Relaxed structures: Fe(110) on Ga2O3(010) (β-gallia structure)

The metal film is strained to fit the substrate, and the learned potential PET-MAD placed it. DFT then relaxed the substrate's upper half and the film's two nearest planes, with the rest of the film rigid.

The interface (48 Fe, 24 Ga and 36 O atoms), relaxed in r2SCAN+rVV10:
108
Lattice="-1.3679 5.6304 0 -12.2022 0 0 0 0 26.2027" pbc="T T F"
O -3.879 0.575 5.5
O -0.398 1.412 5.524
O -13.172 4.216 5.524
O -9.691 5.052 5.501
O -8.747 2.581 5.566
O -4.823 3.044 5.566
Ga -2.08 0.945 5.849
Ga -7.867 1.117 5.842
Ga -5.7 4.509 5.843
Ga -11.49 4.684 5.85
Ga -11.604 1.645 7.02
Ga -1.965 3.984 7.02
O -6.508 1.296 7.074
Ga -4.653 1.963 7.068
Ga -8.916 3.665 7.067
O -7.061 4.332 7.073
O -10.246 0.399 7.186
O -2.647 2.23 7.177
O -10.922 3.399 7.177
O -3.324 5.229 7.186
O -4.141 0.622 8.649
Ga -2.152 0.874 8.649
Ga -7.489 1.15 8.649
O -12.513 1.46 8.649
O -8.727 2.498 8.649
O -4.843 3.133 8.649
O -1.057 4.171 8.649
Ga -6.082 4.481 8.649
Ga -11.418 4.756 8.649
O -9.429 5.008 8.649
O -10.218 0.345 10.135
Ga -11.47 1.678 10.143
Ga -4.666 1.912 10.125
Ga -8.925 3.715 10.108
Ga -2.11 3.944 10.12
O -6.515 1.339 10.227
O -2.675 2.178 10.156
O -10.912 3.45 10.152
O -7.08 4.296 10.167
O -3.355 5.291 10.171
O -12.516 1.427 11.642
O -8.686 2.529 11.605
O -4.932 3.099 11.636
O -1.048 4.243 11.592
O -9.396 5.01 11.632
O -4.163 0.622 11.677
Ga -2.123 0.829 11.7
Ga -6.114 4.488 11.736
Ga -11.416 4.815 11.669
Ga -7.524 1.151 11.82
Ga -8.997 3.696 13.024
O -10.121 0.524 13.055
Ga -4.47 1.998 13.072
O -2.546 2.224 13.066
O -11.014 3.494 13.111
Ga -11.625 1.683 13.233
Ga -1.914 4.017 13.173
O -3.412 5.206 13.246
O -7.093 4.28 13.283
O -7.092 1.22 13.662
Fe -9.532 0.632 14.911
Fe -3.286 0.57 15.027
Fe -6.274 4.367 15.024
Fe -8.557 5.357 15.041
Fe -1.685 2.428 15.126
Fe -7.857 2.455 15.066
Fe -12.372 4.309 15.071
Fe -2.387 5.364 15.149
Fe -5.536 1.569 15.169
Fe -10.12 3.403 15.181
Fe -4.03 3.448 15.186
Fe -11.732 1.531 15.54
Fe -5.246 0.121 17.134
Fe -7.498 1.071 17.121
Fe -3.671 1.989 17.134
Fe -5.926 2.96 17.141
Fe -8.19 3.892 17.095
Fe -2.111 3.872 17.136
Fe -4.362 4.827 17.13
Fe -10.414 4.85 17.11
Fe -11.32 0.053 17.212
Fe -1.416 1.063 17.198
Fe -9.743 1.992 17.164
Fe -12.032 3.013 17.229
Fe -9.437 0.594 19.168
Fe -3.336 0.594 19.168
Fe -11.699 1.532 19.168
Fe -5.598 1.532 19.168
Fe -7.86 2.47 19.168
Fe -1.759 2.47 19.168
Fe -10.121 3.409 19.168
Fe -4.02 3.409 19.168
Fe -12.383 4.347 19.168
Fe -6.282 4.347 19.168
Fe -8.544 5.286 19.168
Fe -2.443 5.286 19.168
Fe -11.357 0.125 21.187
Fe -5.256 0.125 21.187
Fe -7.518 1.063 21.187
Fe -1.417 1.063 21.187
Fe -9.78 2.001 21.187
Fe -3.678 2.001 21.187
Fe -12.041 2.94 21.187
Fe -5.94 2.94 21.187
Fe -8.202 3.878 21.187
Fe -2.101 3.878 21.187
Fe -10.463 4.816 21.187
Fe -4.362 4.816 21.187

The substrate's slab alone (24 Ga and 36 O atoms), relaxed in r2SCAN+rVV10:
60
Lattice="-1.3679 5.6304 0 -12.2022 0 0 0 0 26.2027" pbc="T T F"
O -3.879 0.575 5.5
O -0.398 1.412 5.524
O -13.172 4.216 5.524
O -9.691 5.052 5.501
O -8.747 2.581 5.566
O -4.823 3.044 5.566
Ga -2.08 0.945 5.85
Ga -7.867 1.117 5.842
Ga -5.7 4.509 5.843
Ga -11.49 4.684 5.85
Ga -11.604 1.645 7.02
Ga -1.965 3.984 7.02
O -6.508 1.296 7.074
Ga -4.653 1.963 7.068
Ga -8.916 3.665 7.067
O -7.061 4.332 7.073
O -10.246 0.399 7.186
O -2.647 2.23 7.177
O -10.922 3.399 7.177
O -3.324 5.229 7.186
O -4.141 0.622 8.649
Ga -2.152 0.874 8.649
Ga -7.489 1.15 8.649
O -12.513 1.46 8.649
O -8.727 2.498 8.649
O -4.843 3.133 8.649
O -1.057 4.171 8.649
Ga -6.082 4.481 8.649
Ga -11.418 4.756 8.649
O -9.429 5.008 8.649
Ga -11.514 1.659 10.142
Ga -4.63 1.939 10.11
Ga -8.941 3.692 10.109
Ga -2.055 3.969 10.142
O -10.326 0.269 10.191
O -6.466 1.36 10.161
O -2.642 2.198 10.19
O -10.929 3.432 10.19
O -7.104 4.27 10.161
O -3.245 5.36 10.191
O -4.137 0.576 11.61
O -8.741 2.419 11.593
O -4.829 3.21 11.594
O -9.433 5.053 11.609
O -12.474 1.526 11.739
O -1.097 4.102 11.741
Ga -2.127 0.873 11.775
Ga -7.39 1.171 11.786
Ga -6.181 4.458 11.786
Ga -11.444 4.754 11.776
Ga -4.712 1.861 12.923
Ga -8.859 3.767 12.923
Ga -11.105 1.698 12.95
Ga -2.467 3.93 12.951
O -10.228 0.24 13.257
O -6.391 1.404 13.276
O -2.911 2.227 13.282
O -10.661 3.402 13.281
O -7.181 4.226 13.276
O -3.342 5.389 13.257

The strained film alone (48 Fe atoms), relaxed in r2SCAN+rVV10:
48
Lattice="-1.3679 5.6304 0 -12.2022 0 0 0 0 26.2027" pbc="T T F"
Fe -11.805 0.636 15.421
Fe -5.703 0.636 15.421
Fe -7.965 1.575 15.421
Fe -1.864 1.575 15.421
Fe -10.227 2.513 15.421
Fe -4.126 2.513 15.421
Fe -12.489 3.452 15.421
Fe -6.387 3.452 15.421
Fe -8.649 4.39 15.421
Fe -2.548 4.39 15.421
Fe -10.911 5.328 15.421
Fe -4.81 5.328 15.421
Fe -7.633 0.165 17.412
Fe -1.532 0.165 17.412
Fe -9.895 1.103 17.412
Fe -3.794 1.103 17.412
Fe -12.157 2.042 17.412
Fe -6.056 2.042 17.412
Fe -8.317 2.98 17.412
Fe -2.216 2.98 17.412
Fe -10.579 3.918 17.412
Fe -4.478 3.918 17.412
Fe -12.841 4.857 17.412
Fe -6.74 4.857 17.412
Fe -11.838 0.629 19.436
Fe -5.737 0.629 19.436
Fe -7.998 1.567 19.436
Fe -1.897 1.567 19.436
Fe -10.26 2.505 19.436
Fe -4.159 2.505 19.436
Fe -12.522 3.444 19.436
Fe -6.421 3.444 19.436
Fe -8.682 4.382 19.436
Fe -2.581 4.382 19.436
Fe -10.944 5.321 19.436
Fe -4.843 5.321 19.436
Fe -7.656 0.16 21.455
Fe -1.555 0.16 21.455
Fe -9.918 1.098 21.455
Fe -3.817 1.098 21.455
Fe -12.18 2.036 21.455
Fe -6.079 2.036 21.455
Fe -8.34 2.975 21.455
Fe -2.239 2.975 21.455
Fe -10.602 3.913 21.455
Fe -4.501 3.913 21.455
Fe -12.864 4.851 21.455
Fe -6.763 4.851 21.455
